Relaxed crystal structures

Cu5Zn8 (I-43m), relaxed in r2SCAN:
{"group": "I-43m", "cell": {"a": 8.741}, "sites": [["Cu", "8c", 0.1721, 0.1721, 0.1721], ["Cu", "12e", 0.3557, 0, 0], ["Zn", "8c", 0.3906, 0.3906, 0.3906], ["Zn", "24g", 0.1862, 0.1862, 0.4661]]}

Ca3Zn (Cmcm), relaxed in PBEsol:
{"group": "Cmcm", "cell": {"a": 4.031, "b": 13.129, "c": 9.908}, "sites": [["Ca", "4c", 0, 0.069, 0.25], ["Ca", "8f", 0, 0.356, 0.0624], ["Zn", "4c", 0, 0.7438, 0.25]]}

Zr3Cu2Zn (Fd-3m), relaxed in r2SCAN:
{"group": "Fd-3m", "origin": 2, "cell": {"a": 11.859}, "sites": [["Zr", "48f", 0.4273, 0.125, 0.125], ["Cu", "32e", 0.2049, 0.2049, 0.2049], ["Zn", "16c", 0, 0, 0]]}
